Relaxed point defects in BaTiO3 (Pm-3m)

Each is one defect in a periodic cell, named by the atoms that it adds and removes. Nearby atoms may have rearranged, and its site needn't be the most stable one. Unless it was free, the lattice is the bulk crystal's, which may come from another functional.

One O vacancy (Ba12O35Ti12, charge +2), relaxed in r2SCAN:
59
Lattice="3.9941 7.9881 3.9941 3.9941 3.9941 -7.9881 -3.9941 7.9881 -3.9941" pbc="T T T"
O 1.906 12.078 -10.019
Ti 2.037 9.939 -9.925
O 1.932 13.989 -8.083
O 2.068 5.981 -7.981
Ba -0.01 8.013 -7.981
O 1.993 9.992 -8.04
Ba 4.008 11.964 -7.962
Ba 0.016 11.964 -7.937
Ba 4.008 15.975 -7.947
O 2.063 4.018 -6.024
Ti 1.746 6.012 -5.97
O 2.082 7.895 -6.025
O 5.917 7.954 -6.024
O 0.012 9.959 -5.986
O 4.017 9.985 -6.012
O 2.005 11.938 -6.012
O 0.001 13.974 -6.004
O 4.012 13.98 -6
O 1.998 15.947 -6.008
O 3.965 17.972 -6.011
Ti 5.921 9.927 -5.925
Ti -2.039 9.979 -5.923
Ti 1.964 10.034 -5.927
Ti 5.979 13.919 -5.94
Ti 1.995 14.046 -5.923
O 2.071 5.975 -4.102
O 5.985 9.975 -4.053
Ba 0.005 7.984 -3.983
Ba 3.989 8.003 -3.956
O -2.062 9.997 -3.987
O 2.003 9.968 -4.039
Ba 0.008 11.994 -4.006
Ba 3.976 11.974 -4.003
O 1.995 13.975 -4.048
Ba 0.004 3.993 -3.95
O 0.011 2.006 -2.008
O -2.002 4.037 -2.008
O 1.998 3.995 -2.014
O -0.022 6.024 -2.03
O 2.009 7.99 -2.02
Ti -1.742 9.965 -1.963
O 0.04 9.983 -2.008
O 3.996 9.999 -2.017
O 1.997 11.982 -2.017
O -0.005 13.962 -2.016
O 3.955 13.984 -2.013
O 1.984 15.983 -2.011
Ti 2.043 6.001 -1.931
Ti 2.122 9.989 -1.933
Ti 6.066 10.04 -1.929
Ti 1.882 13.964 -1.929
O 2 5.993 -0.055
O 5.99 9.992 -0.05
O 1.98 13.987 -0.051
Ba -0.011 4.029 -0.03
Ba 3.999 7.99 0.022
O 2.016 9.99 -0.034
Ba -0.006 15.938 -0.02
O 1.999 8.017 1.982

One Ba vacancy (Ba11O36Ti12, charge -2), loosely relaxed in r2SCAN:
59
Lattice="3.9941 7.9881 3.9941 3.9941 3.9941 -7.9881 -3.9941 7.9881 -3.9941" pbc="T T T"
Ba 0.013 7.991 -7.994
O 1.998 9.985 -8.007
Ba 0.006 11.977 -8.01
O 1.994 13.979 -8.004
Ti 2.051 5.958 -6.026
O 3.989 6.016 -5.98
O 2.001 7.984 -6.003
Ti -2.045 9.91 -5.963
O 0.011 9.982 -6.001
Ti 1.999 9.987 -6.001
O 3.996 9.987 -5.997
O 2 11.979 -6.006
Ti 2.009 14 -5.999
O 4.002 13.976 -5.997
O 2.001 15.972 -6.003
O 3.995 17.952 -5.982
Ti 6.039 13.966 -5.934
O 2.005 5.989 -4.013
Ba -0.016 7.975 -4.006
Ba 3.998 7.998 -4.001
O -1.971 10.015 -4.01
O 1.997 9.986 -4.012
O 5.972 9.963 -4.003
Ba 0.012 11.987 -4.009
Ba 4.009 11.99 -3.995
O 1.999 13.988 -4.016
O 5.975 13.998 -4.005
O 2.004 17.975 -4.009
Ti -2.024 9.974 -2.051
O 0.013 2.026 -2.027
O 2.001 4.009 -2.007
O 0.011 5.992 -2.012
Ti 1.988 5.961 -1.991
O 4.001 5.999 -2.014
Ti -2.043 6.063 -2.043
O -1.974 7.981 -1.989
O 2.002 8.001 -2.013
O -0.003 9.986 -2.016
Ti 2.008 9.975 -1.982
O 3.994 9.992 -2.011
Ti 6.039 10.047 -2.038
O -1.996 11.973 -2.01
O 1.992 11.991 -2.008
O 5.97 11.979 -1.984
O -0.001 13.953 -2.029
Ti 1.978 14.003 -1.955
O 3.984 13.977 -2.01
O 2.025 15.982 -2.035
Ba 0 3.998 -0.001
O 2.005 5.997 -0.018
Ba 0 7.991 -0.008
Ba 4.001 7.995 0.017
O 2.003 9.985 -0.024
Ba 0.001 11.988 -0.003
Ba 3.997 11.982 -0.007
O 2.017 13.952 -0.015
Ti 2.053 6.056 2.044
O 1.976 7.993 1.964
O 2.004 11.969 1.984

One interstitial O atom (Ba12O37Ti12, charge -2), loosely relaxed in r2SCAN:
61
Lattice="3.9941 7.9881 3.9941 3.9941 3.9941 -7.9881 -3.9941 7.9881 -3.9941" pbc="T T T"
O 0.012 9.984 -9.958
O 1.995 11.986 -9.953
Ti 1.993 13.96 -9.983
O 2.019 16.033 -9.916
Ba 0.168 7.985 -8.064
Ba 3.99 11.985 -7.981
O 2.003 13.98 -7.958
O 2.003 6 -7.948
O 2.01 9.986 -7.924
Ba -0.02 11.966 -7.939
O 1.931 4.052 -5.955
O -0.038 6.097 -5.958
O 2.04 7.998 -5.959
O -0.035 9.899 -5.955
Ti 2.002 9.983 -6.015
O 3.995 9.993 -5.961
O 1.984 11.937 -6.009
O 5.958 11.989 -5.964
O 0.009 13.971 -5.988
O 4.024 13.971 -5.992
Ti 5.983 13.967 -5.998
O 2.004 15.979 -5.969
Ti 1.975 5.992 -5.94
O 3.982 6.004 -5.935
Ti -2.001 9.614 -5.944
Ti 5.955 9.97 -5.917
Ti 1.977 13.977 -5.931
O -2.007 7.988 -4.902
O 2.002 13.827 -4.07
O 1.997 2.14 -4.047
Ba 0.001 3.991 -3.96
O 1.991 5.994 -3.979
Ba 4 7.979 -3.961
O 2.014 10.011 -3.955
O 5.979 9.987 -3.998
Ba -0.001 11.985 -3.968
Ba 0.182 8.001 -3.873
O -1.994 10.138 -3.86
Ba 3.974 12.014 -3.943
Ba 7.799 11.978 -3.856
O 2.002 15.977 -3.021
Ti -1.973 6.017 -2.069
O -1.928 3.95 -1.961
O 2 4.067 -1.97
O -0.008 5.999 -1.951
O 2.004 7.993 -1.969
O 4.013 9.983 -1.986
Ti 1.994 10.072 -1.997
O 2.006 11.923 -1.965
O 0.049 14.071 -1.975
Ti 1.985 14.348 -1.98
Ti 1.988 5.918 -1.946
Ti 5.969 9.938 -1.872
O 0.005 9.996 -1.947
Ba 3.81 7.975 -0.07
Ba 0.028 3.973 0.004
O 1.989 5.977 0.031
Ba 0.013 11.994 -0.002
O 2.009 9.988 0.058
O 2.006 13.834 0.106
O 4.051 9.881 2.03

One interstitial Ba atom (Ba13O36Ti12, charge +2), loosely relaxed in r2SCAN:
61
Lattice="3.9941 7.9881 3.9941 3.9941 3.9941 -7.9881 -3.9941 7.9881 -3.9941" pbc="T T T"
O 0.09 10.033 -10.027
Ti 1.899 13.98 -10.028
Ti 1.962 9.617 -9.863
O 2.04 12.165 -9.85
O 2.012 7.838 -9.627
Ba -0.015 12 -8.052
O 2.042 9.986 -7.952
O -1.936 10.062 -8.04
O 1.974 14.048 -7.993
Ba 3.863 15.969 -8.044
Ba 4.017 7.957 -7.934
Ti 1.966 10.073 -6.069
O 2.038 12.021 -6.055
Ti 1.91 13.975 -6.125
O 3.998 14.003 -6.053
Ti 5.837 13.974 -6.119
O 4.01 6.041 -6.012
O 2.059 8.037 -5.988
Ti 5.91 9.95 -6.034
Ti -2.092 9.998 -6.035
O 0.101 10.039 -5.982
O 4.068 10.009 -6.041
O 0.05 13.986 -5.997
O 2.011 16.011 -5.976
O 1.913 4.094 -5.924
Ti 1.849 6.076 -5.948
O -0.118 6.138 -5.804
Ba -2.033 7.343 -4.094
Ba -0.043 11.947 -4.051
Ba 3.963 11.942 -4.077
O 2.033 13.931 -4.077
Ba 0.117 3.956 -3.994
Ba 4.041 8.023 -4
O -1.969 9.973 -4.015
O 5.965 10.004 -4.028
O 2.153 10.091 -3.998
Ba 7.271 12.2 -3.966
Ba 3.933 15.993 -3.965
O 2.046 6.054 -3.943
Ba 0.613 8.235 -3.928
O 5.764 14.044 -3.84
Ti 1.984 13.751 -2.307
O 2.006 16.16 -2.281
O 2.079 11.966 -2.122
O 0.03 2.025 -1.974
O 2.027 4.054 -1.996
Ti 1.952 5.938 -1.982
O 0.017 6.026 -2.017
Ti 5.94 9.941 -1.951
O 0.133 10.047 -2.002
O 4.066 10.005 -1.965
O 2.1 8.068 -1.925
Ti 2.019 10.012 -1.95
O 0.17 14.053 -1.926
Ba -0.016 7.987 -0.074
O 2.048 6.003 -0.008
Ba 3.971 7.979 0.001
O 2.024 10.098 0.021
O 2.013 13.122 0.297
O 1.947 8.045 1.916
O 2.04 4.056 1.959

One interstitial Ba atom (Ba13O36Ti12, charge +3, atomic moments summing to 0.9 μB), loosely relaxed in r2SCAN:
61
Lattice="3.9941 7.9881 3.9941 3.9941 3.9941 -7.9881 -3.9941 7.9881 -3.9941" pbc="T T T"
O 0.077 10.097 -9.979
Ti 1.898 13.926 -10.043
O 2.028 12.031 -9.872
O 2.019 7.929 -9.666
Ti 1.939 9.892 -9.685
Ba 3.835 15.957 -8.061
O -1.946 10.047 -8.037
Ba -0.072 12.032 -8.008
O 1.981 14.007 -8.043
Ba 4.016 7.97 -7.939
O 2.047 9.958 -7.891
Ti 1.894 13.979 -6.173
O 2.031 12.018 -6.078
O 4.004 14.018 -6.072
Ti 5.837 13.987 -6.072
O 1.918 4.115 -5.964
O 4.03 6.025 -6.014
O 2.042 8.023 -5.972
Ti -2.091 9.948 -6.034
Ti 5.912 9.947 -6.028
O 0.089 10.036 -5.972
O 4.077 10.016 -6.034
Ti 1.956 10.1 -5.957
O 0.041 14.002 -6.031
O 2.012 16.02 -6.014
O -0.129 6.108 -5.861
Ti 1.836 6.1 -5.94
Ba -2.015 7.112 -4.153
O 2.029 13.922 -4.186
Ba -0.081 11.943 -4.053
Ba 4.002 11.941 -4.067
Ba 0.152 3.954 -3.996
O 2.008 6.062 -3.972
Ba 4.031 8.029 -4.018
O -1.973 9.826 -4.017
O 6.009 10.018 -4.037
O 2.138 10.112 -4.023
Ba 7.396 12.238 -3.956
Ba 3.941 16.013 -3.985
Ba 0.542 8.268 -3.906
O 5.814 14.082 -3.925
Ti 1.976 13.768 -2.452
O 2.001 16.09 -2.286
O 2.067 12.003 -2.093
O 0.05 2.03 -1.983
O 2.008 4.052 -1.972
Ti 1.937 5.952 -1.968
O 0.031 6.09 -2.004
O 0.122 10.044 -1.999
O 4.065 10.028 -1.987
Ti 5.937 9.954 -1.975
O 0.183 14.029 -1.964
O 2.106 8.096 -1.944
Ti 2.023 10.027 -1.892
O 2.055 6.024 -0.01
Ba 0.02 8.013 -0.032
Ba 3.961 8.008 -0.018
O 2.037 10.099 0.018
O 2.001 12.942 0.598
O 2.03 4.027 1.925
O 1.973 8.066 1.939

One interstitial Ti atom (Ba12O36Ti13, charge +4), loosely relaxed in r2SCAN:
61
Lattice="3.9941 7.9881 3.9941 3.9941 3.9941 -7.9881 -3.9941 7.9881 -3.9941" pbc="T T T"
O 1.974 10.116 -8.039
Ba 0.017 11.981 -8.035
O 2.055 13.947 -7.951
O 2.343 5.901 -7.886
Ti -1.943 9.898 -6.093
O 2.067 4.043 -5.96
O 0.054 5.973 -6.018
O 4.009 6.332 -5.993
O 1.948 8.1 -6.028
Ti 1.923 9.939 -5.985
O -0.003 10.044 -5.979
O 4.011 9.98 -6.002
O 2.034 12.028 -5.963
O 0.029 13.979 -5.976
O 3.984 17.907 -5.971
Ti 1.899 5.903 -5.939
O -1.965 8.037 -5.922
Ti 1.955 13.889 -5.888
O 4.123 13.954 -5.89
O 2.02 15.952 -5.933
O 2.009 6.05 -3.996
Ba -0.042 7.988 -3.976
Ba 3.98 7.99 -3.968
O 2.015 9.987 -3.963
O -1.999 10.328 -3.98
Ba 4.026 11.914 -3.986
Ba 0.031 11.98 -4.01
O 2.053 13.961 -3.982
Ba 4.018 15.934 -3.981
O 1.97 1.979 -3.941
O 5.898 9.849 -3.911
O -2.433 8.395 -2.437
Ti 2.016 5.947 -2.072
O 0.083 13.843 -2.091
O 1.961 4.106 -2.048
Ti -2.016 5.855 -2.022
O -0.059 6.123 -2.021
O 2.026 8.033 -1.959
Ti 5.977 9.824 -1.994
Ti 2.104 9.896 -2.047
O 2.056 11.96 -1.975
Ti 2.002 13.819 -2.013
O -1.95 4.028 -1.95
O 0.041 9.954 -1.94
O 4.009 9.966 -1.94
O -1.926 12.017 -1.928
Ti -1.769 10.129 -1.773
O 0.102 1.907 -1.652
Ba -0.181 15.268 -0.183
Ba -0.088 4.332 -0.093
O 1.988 5.986 0.018
Ba 4.003 7.925 0.029
Ba 0.029 7.978 0.025
Ba 4.009 11.938 0.021
O 2.017 13.913 -0.011
O 2.098 9.96 0.134
Ba 0.086 11.872 0.085
Ti 0.392 1.647 0.391
Ti 1.878 5.903 1.874
O 2.012 7.929 2.011
Ti 1.99 9.841 1.991

One interstitial Ti atom (Ba12O36Ti13, charge +3, atomic moments summing to 0.9 μB), loosely relaxed in r2SCAN:
61
Lattice="3.9941 7.9881 3.9941 3.9941 3.9941 -7.9881 -3.9941 7.9881 -3.9941" pbc="T T T"
Ba 0.021 7.957 -7.975
O 1.978 10.114 -8.047
Ba 0.011 11.98 -8.036
O 2.323 5.918 -7.878
O 2.069 13.963 -7.924
Ti -1.959 9.898 -6.075
O 2.053 4.028 -5.965
Ti 1.913 5.904 -5.955
O 0.047 5.976 -6.018
O 1.951 8.094 -6.027
Ti 1.923 9.938 -5.982
O 0.011 10.043 -6.003
O 4.011 9.985 -6.008
O 2.037 12.029 -5.965
O 0.02 13.983 -5.977
O 3.98 17.915 -5.979
O 3.968 6.262 -5.899
O -1.969 8.022 -5.937
Ti 1.963 13.898 -5.924
O 4.127 13.962 -5.886
O 2.018 15.959 -5.929
Ba 0.015 3.963 -3.975
O 1.986 6.048 -3.984
Ba -0.046 7.986 -3.985
Ba 3.972 7.992 -3.966
O 2.013 9.99 -3.975
O -1.903 10.257 -4.021
Ba 4.019 11.92 -3.99
Ba 0.031 11.987 -4.018
O 2.054 13.968 -3.974
O 1.971 1.983 -3.948
O 5.902 9.854 -3.925
O -2.361 8.316 -2.363
Ti 2.012 5.945 -2.072
O 0.07 13.847 -2.086
O -1.959 4.036 -1.96
O 1.963 4.101 -2.044
Ti -2.024 5.886 -2.026
O -0.061 6.12 -2.017
O 2.024 8.034 -1.959
Ti 5.961 9.842 -1.986
Ti 2.065 9.904 -2.036
O -1.96 12.007 -1.962
O 2.06 11.966 -1.977
Ti 2.009 13.837 -2.028
O 0.065 9.969 -1.926
O 4.014 9.972 -1.941
Ti -1.8 10.106 -1.801
O 0.111 1.924 -1.672
Ba -0.19 15.302 -0.193
Ba -0.092 4.303 -0.095
O 1.982 5.991 0.015
Ba 3.999 7.926 0.024
Ba 0.024 7.982 0.022
O 2.01 13.92 -0.014
O 2.103 9.969 0.132
Ba 0.074 11.88 0.074
Ti 0.46 1.62 0.458
Ti 1.878 5.9 1.877
O 2.007 7.941 2.007
Ti 2.004 9.862 2.003

O in place of one Ba atom (Ba11O37Ti12, charge -2), loosely relaxed in r2SCAN:
60
Lattice="3.9941 7.9881 3.9941 3.9941 3.9941 -7.9881 -3.9941 7.9881 -3.9941" pbc="T T T"
Ti 1.868 10.018 -10.019
Ti 1.891 13.94 -9.982
O 0.026 9.998 -9.901
O 1.993 6.006 -7.984
Ba 0.021 7.978 -7.962
Ba 3.969 7.985 -7.994
O 2.029 10.027 -7.968
Ba -0.004 12 -7.971
Ba 3.96 12.003 -8.01
O 2.009 14.016 -8.015
O -1.977 9.995 -7.945
Ti 1.991 5.886 -6.069
O 0.091 6.025 -5.977
O 4.021 6.035 -5.962
O -1.951 8.015 -6.011
O 2.044 8.044 -5.99
O 0.054 10.001 -5.985
Ti 1.937 9.951 -5.985
O 4.088 10.028 -5.952
O 2.035 12.036 -5.989
Ti 5.971 13.934 -5.983
O 0.056 14.003 -5.973
O 4.031 14.038 -6
O 1.992 4.01 -5.91
Ti -2.114 9.888 -5.864
Ti 1.967 13.98 -5.945
O 2.015 16.016 -5.942
O 6.37 10.98 -4.459
Ba -0.023 4.031 -3.974
O -1.972 6.001 -3.998
O 2.024 6.018 -3.953
Ba -0.022 7.989 -3.988
Ba 3.958 7.973 -3.974
O -1.967 10.015 -4.003
O 2.038 10.011 -4.002
Ba -0.001 11.958 -3.998
Ba 3.982 11.987 -3.977
O 2.047 14.01 -4.021
O 6.019 9.71 -3.826
O 0.087 13.919 -2.097
O 0.032 2.058 -2.01
O 2.017 4.039 -1.986
O -1.979 4.086 -1.989
O 0.055 6.036 -1.993
Ti 1.939 5.952 -2.024
O -1.963 8.028 -1.977
O 2.028 8.049 -1.979
O 0.057 10.015 -2.004
Ti 1.956 9.98 -1.96
O 2.049 12.046 -2.016
O 4.048 10.015 -1.95
Ti 1.906 13.984 -1.931
Ti 5.958 9.982 -1.825
O 2.022 6.014 0.009
Ba 3.99 7.993 0.024
O 2.02 10.111 -0.046
Ba 0.013 11.989 0.007
O 1.961 8.166 1.696
Ti 1.981 5.981 1.942
O 2.014 4.012 1.964

O in place of one Ba atom (Ba11O37Ti12, charge -4), loosely relaxed in r2SCAN:
60
Lattice="3.9941 7.9881 3.9941 3.9941 3.9941 -7.9881 -3.9941 7.9881 -3.9941" pbc="T T T"
O 0.029 9.907 -9.92
O 1.956 6.077 -7.962
Ba 0.002 8.007 -7.982
O -1.94 10.021 -7.957
O 2.025 9.99 -7.93
Ba 0.014 12.017 -7.935
O 2 13.97 -7.773
Ti -2.072 9.955 -6.051
Ti 1.937 6.001 -6.05
O -1.908 8.014 -6.033
O 2.02 8.001 -5.96
O 0.067 10.008 -5.974
Ti 1.99 10.034 -6.009
Ti 5.989 10.005 -5.981
O 4.021 10.056 -5.987
Ti 6.005 13.912 -5.964
Ti 1.974 14.033 -5.992
O 1.97 4.008 -5.911
O 0.038 6.024 -5.947
O 3.876 6.028 -5.944
O 2.02 11.974 -5.916
O 0.027 13.977 -5.906
O 4.046 14.017 -5.949
O 2.02 15.984 -5.932
O -1.94 10.03 -4.119
Ba 0.013 4.01 -3.994
O -1.922 5.914 -3.971
O -3.957 8.007 -3.971
Ba 0.053 8.016 -3.981
Ba 4.053 7.951 -4.033
O 2.092 9.978 -3.978
O 5.965 9.982 -3.956
Ba 4.013 12.008 -3.992
O 2.019 6.018 -3.949
Ba -0.041 11.944 -3.941
O 2.038 13.986 -3.893
Ti -3.013 8.966 -3.018
Ti -2.094 5.917 -2.1
Ti 6.013 10.083 -2.087
O 0.042 2.083 -2.048
O -1.956 4.016 -1.966
O 2.035 4.029 -1.982
O 0.061 6.003 -1.975
Ti 1.976 6.011 -1.994
O -1.953 7.845 -1.957
O 2.078 7.99 -1.988
O 0.221 9.983 -2.007
Ti 2.002 10.012 -2.011
O 4.107 9.991 -1.966
O 2.062 12.005 -1.982
O 0.051 13.98 -2.034
Ti 1.909 14.043 -1.983
Ba -0.049 8.07 -0.052
Ba -0.063 11.928 -0.071
Ba 0.023 4.057 0.017
O 2.006 6.067 0.006
Ba 3.993 8.014 0.013
O 2.048 10.023 0.032
O 2.008 4.226 1.996
O 1.964 8.085 1.952

O in place of one Ba atom (Ba11O37Ti12, charge -1, atomic moments summing to 0.9 μB), loosely relaxed in r2SCAN:
60
Lattice="3.9941 7.9881 3.9941 3.9941 3.9941 -7.9881 -3.9941 7.9881 -3.9941" pbc="T T T"
O 2.005 8.072 -9.974
Ti 1.859 10.008 -10.042
Ti 1.877 13.905 -9.985
O 0.013 9.992 -9.91
O 1.976 6.016 -7.981
Ba 0.013 7.978 -7.956
Ba 3.953 7.978 -8.005
O 2.021 10.028 -7.96
Ba 0.002 11.997 -7.963
Ba 3.956 12.001 -8.01
O 2.003 14.018 -8.01
O -1.985 10.007 -7.907
Ti 1.989 5.875 -6.084
O 0.075 6.018 -5.974
O 4.015 6.048 -5.957
O -1.961 8.015 -5.996
O 2.042 8.048 -5.985
Ti 1.935 9.936 -6.012
O 0.058 10.002 -5.97
O 4.089 10.033 -5.954
O 2.034 12.049 -5.984
Ti 5.95 13.941 -5.996
O 0.052 14.016 -5.973
Ti 1.96 13.963 -5.954
O 4.027 14.048 -6
O 2.017 16.054 -5.974
O 1.993 4.012 -5.919
Ti -2.136 9.876 -5.844
O 6.741 10.872 -4.435
Ba -0.038 4.029 -3.974
O -1.991 5.988 -3.993
O 2.031 6.019 -3.962
Ba -0.027 7.977 -3.995
Ba 3.962 7.982 -3.985
O -1.963 10.04 -3.978
O 2.036 10.014 -3.979
Ba 0.013 11.965 -4.015
Ba 3.975 12.007 -3.984
O 2.055 14.02 -4.019
O 5.977 9.922 -3.842
Ti 1.933 5.945 -2.071
O 0.09 13.915 -2.139
O 0.019 2.046 -2.001
O 2.011 4.045 -1.979
O 0.052 6.034 -1.999
O -1.969 8.033 -1.969
O 2.028 8.045 -1.977
O 0.049 10.016 -2.003
Ti 1.934 9.965 -2.005
O 4.064 10.015 -1.965
O 2.05 12.034 -2.007
Ti 1.921 13.974 -1.95
Ti 5.948 9.974 -1.753
O 2.01 6.014 0.002
Ba 3.979 7.989 0.024
O 2.015 10.07 -0.014
Ba 0 11.969 -0.002
Ti 1.97 5.957 1.842
O 1.92 8.113 1.816
O 2.024 4.064 1.997

O in place of one Ba atom (Ba11O37Ti12, charge -3, atomic moments summing to 0.8 μB), loosely relaxed in r2SCAN:
60
Lattice="3.9941 7.9881 3.9941 3.9941 3.9941 -7.9881 -3.9941 7.9881 -3.9941" pbc="T T T"
O 0.036 9.92 -9.925
Ba -0.002 8.014 -7.976
O 1.98 6.07 -7.95
O -1.938 10.017 -7.939
O 2.027 10.007 -7.939
Ba 0.028 12.022 -7.925
O 2.001 13.967 -7.758
Ti 1.922 6.026 -6.06
Ti -2.066 10.001 -6.072
O 3.934 5.994 -5.974
O -1.951 8.012 -5.961
O 2.043 7.981 -5.954
O 0.068 9.996 -5.951
Ti 2 10.054 -6.003
O 4.016 10.056 -5.988
Ti 5.989 13.909 -5.991
Ti 1.974 14.042 -5.979
O 2.039 4.005 -5.95
O 0.058 6.021 -5.94
O 2.016 11.971 -5.9
O 0.025 13.974 -5.891
O 4.048 14.026 -5.938
O 2.021 15.992 -5.924
O -1.973 9.995 -4.062
Ba 0.014 4.019 -4.006
O -1.932 5.93 -3.963
Ba 4.071 7.948 -4.043
Ba 0.062 8.024 -3.977
O 2.105 9.976 -3.978
O 5.962 9.983 -3.959
Ba 4.014 12.018 -3.993
O 2.041 6.004 -3.938
Ba -0.05 11.945 -3.932
O 2.047 14 -3.879
Ti -3.04 8.952 -3.048
Ti -2.077 5.889 -2.081
Ti 6.017 10.064 -2.106
O 0.048 2.079 -2.026
O -1.952 4.025 -1.962
O 2.038 4.002 -1.962
O 0.055 6.018 -1.976
Ti 1.987 6.04 -1.994
O -1.999 7.888 -2.006
O 2.089 7.987 -1.99
O 0.235 9.981 -2.004
Ti 2.014 10.027 -2.018
O 4.116 10.007 -1.955
O 2.065 12.009 -1.981
O 0.046 13.979 -2.033
Ti 1.897 14.039 -1.978
Ba -0.062 8.082 -0.063
Ba -0.072 11.919 -0.073
Ba 0.021 4.076 0.015
O 2.003 6.066 0.01
Ba 3.994 8.018 0.01
O 2.055 10.031 0.042
O 1.947 8.087 1.939
O 2.006 4.226 1.995
Ti 1.984 6.007 1.984
O 3.914 7.883 3.906

O in place of one Ti atom (Ba12O37Ti11, charge -2), loosely relaxed in r2SCAN:
60
Lattice="3.9941 7.9881 3.9941 3.9941 3.9941 -7.9881 -3.9941 7.9881 -3.9941" pbc="T T T"
Ti 2.007 9.845 -9.894
O 1.811 12.042 -9.828
O 2.26 13.386 -9.394
O 1.802 13.816 -8.075
O 1.995 9.938 -8.013
Ba -0.075 11.96 -7.975
Ba 4.031 4.084 -7.91
Ba 4.089 7.913 -7.892
O 3.945 13.965 -6.061
O 1.993 15.889 -6.097
O 3.728 6.017 -6.021
O 1.923 8.027 -5.994
Ti -1.953 9.953 -5.965
O -0.002 10.013 -6.044
O 3.98 10.033 -6.036
O 1.97 11.968 -6.001
O 4.017 17.963 -6.021
Ti 1.975 6.064 -5.932
Ti 2.035 10.011 -5.94
Ti 2.024 13.958 -5.876
O -2.002 9.988 -4.2
Ba 4.048 7.94 -4.06
O 2.084 9.985 -4.066
O 5.912 14.015 -4.061
Ba 0.011 3.997 -3.987
O 1.907 6.024 -3.994
O -2.018 6.071 -3.979
O 6.024 10.052 -4.027
Ba 4.003 11.989 -3.976
O 1.978 13.962 -4.047
Ba 3.975 15.978 -3.985
Ba -0.045 8.069 -3.917
Ba -0.049 11.928 -3.931
O 4.081 9.959 -2.066
O 0.31 10.094 -2.129
O 1.982 15.99 -2.065
O 1.961 4.041 -2.047
O -0.052 6.027 -1.991
Ti 2.033 5.98 -1.972
O 3.974 5.96 -2.025
O 2.048 7.986 -2.027
Ti 2.046 9.943 -1.954
Ti 5.986 10.041 -2.009
O 5.937 11.966 -2.014
O 2.064 12.063 -1.983
O 0.012 14.047 -2.019
O 3.903 14.038 -2.016
Ti 2.011 13.972 -1.885
O 2 6.046 -0.062
O 5.988 9.96 -0.11
Ba -0.052 11.917 -0.067
Ba 0.027 7.969 0.006
Ba 4.022 7.995 -0.01
O 2.041 10.009 -0.016
O 2.009 4.209 1.99
Ti 2.048 5.98 2.035
O 1.992 8.075 1.968
Ti 2.054 9.935 2.031
O 3.959 10.015 1.964
O 1.981 12.005 1.97

O in place of one Ti atom (Ba12O37Ti11, charge -4), loosely relaxed in r2SCAN:
60
Lattice="3.9941 7.9881 3.9941 3.9941 3.9941 -7.9881 -3.9941 7.9881 -3.9941" pbc="T T T"
O 1.99 8.01 -9.984
Ti 1.954 10.001 -10.004
O 1.314 11.871 -9.962
Ba 3.907 15.93 -8.055
Ba -0.013 8.019 -7.995
O 1.997 10.038 -8
Ba 4.051 7.95 -7.917
Ba -0.064 12.056 -7.896
Ba 4.01 12.086 -7.896
O 1.98 13.957 -7.775
Ti 2.032 5.985 -5.974
O 3.777 6.059 -5.986
O 1.981 8.065 -6.031
O 5.973 8.221 -5.999
Ti -2.016 10.032 -5.955
O 0.021 10.023 -6.038
Ti 2.007 10.018 -6.012
Ti 5.993 9.996 -5.964
O 3.97 10.062 -6.016
O 5.984 12.097 -5.993
Ti 1.927 13.999 -6.003
O 4.005 14.032 -5.953
Ti 5.958 14.032 -5.979
O 1.938 15.982 -5.965
O 3.909 17.832 -6.023
O 1.977 11.989 -5.921
O -1.996 9.963 -4.189
Ba 4.046 7.953 -4.053
Ba 0.046 8.075 -4.106
Ba -0.017 4.018 -3.997
O -2.02 6.027 -3.962
O 1.955 6.031 -3.987
O 2.049 9.993 -4.025
O 5.968 10.056 -4.011
Ba 3.978 12.005 -3.984
O 5.952 14.026 -4.014
Ba -0.07 11.938 -3.921
O 1.972 13.984 -3.924
O 1.983 15.991 -2.053
O -0.011 2.056 -2.028
O 2.021 4.009 -1.995
O 0.08 5.841 -1.971
Ti 1.924 6.03 -1.954
O -1.289 7.796 -2.025
O 2.007 7.982 -2.009
O 0.217 10.034 -2.018
Ti 1.975 9.997 -2.011
O 4.042 9.995 -2.017
Ti 5.986 9.99 -1.974
O 2.025 12.028 -1.981
O 5.964 12.008 -2.001
O -0.013 14.044 -1.99
Ti 2.003 14.01 -2.028
O 3.92 14.024 -1.987
O 3.977 5.997 -1.937
O 5.981 10.025 -0.067
O 1.992 6.065 -0.015
Ba 3.98 8.024 -0.001
O 2.024 10.026 0.006
Ba 3.951 8.066 3.917

O in place of one Ti atom (Ba12O37Ti11, charge -1, atomic moments summing to 0.9 μB), relaxed in r2SCAN:
60
Lattice="3.9941 7.9881 3.9941 3.9941 3.9941 -7.9881 -3.9941 7.9881 -3.9941" pbc="T T T"
O 0.056 10.024 -10.012
Ti 2.004 9.78 -9.916
O 2.001 12.213 -9.848
O 1.985 13.565 -9.588
O 1.994 13.831 -8.243
Ba -0.017 7.995 -7.972
O 1.997 9.981 -8.038
Ba -0.057 11.964 -7.972
Ba 4.025 4.064 -7.931
O 0.007 13.954 -6.057
O 3.918 13.957 -6.058
O 1.997 15.88 -6.085
O 3.723 5.997 -6.013
O 1.93 8.027 -6.008
O 5.995 8.19 -5.983
Ti -1.956 9.951 -5.964
O -0.007 10.013 -6.044
O 3.973 10.03 -6.021
O 1.971 11.99 -6.037
Ti 1.962 6.055 -5.93
Ti 2.037 10.016 -5.948
Ti 2.003 13.959 -5.802
O -2.002 9.977 -4.2
O 2.05 10.005 -4.061
O 5.91 14.005 -4.055
Ba 0.014 3.98 -3.987
O 1.911 6.021 -4
O -2.009 6.063 -3.966
Ba 4.023 7.964 -4.039
O 6.022 10.041 -4.013
Ba 4.002 11.983 -3.968
O 1.969 13.961 -4.011
Ba -0.012 8.056 -3.938
Ba -0.061 11.904 -3.912
O 1.967 4.038 -2.054
O 1.989 15.982 -2.054
O -0.059 6.035 -1.998
Ti 2.03 5.976 -1.97
O 2.058 7.981 -2.024
O 0.252 9.995 -2.029
O 4.07 9.958 -2.048
Ti 5.969 10.04 -1.999
O 2.035 12.044 -1.974
O 5.935 11.957 -2.005
O 0.016 14.034 -1.999
O 3.906 14.016 -2.007
Ti 2.016 9.95 -1.942
Ti 2.012 13.976 -1.871
O 2.02 6.03 -0.062
O 5.999 9.964 -0.103
Ba 0.062 7.952 0.021
Ba 4.013 7.997 0.001
O 2.041 9.995 -0.009
Ba -0.041 11.925 -0.046
Ba 0.097 3.923 0.093
O 1.997 8.054 1.984
Ti 2.045 9.907 2.036
O 3.948 10.003 1.97
O 1.975 11.981 1.974
Ti 2.057 5.966 2.051
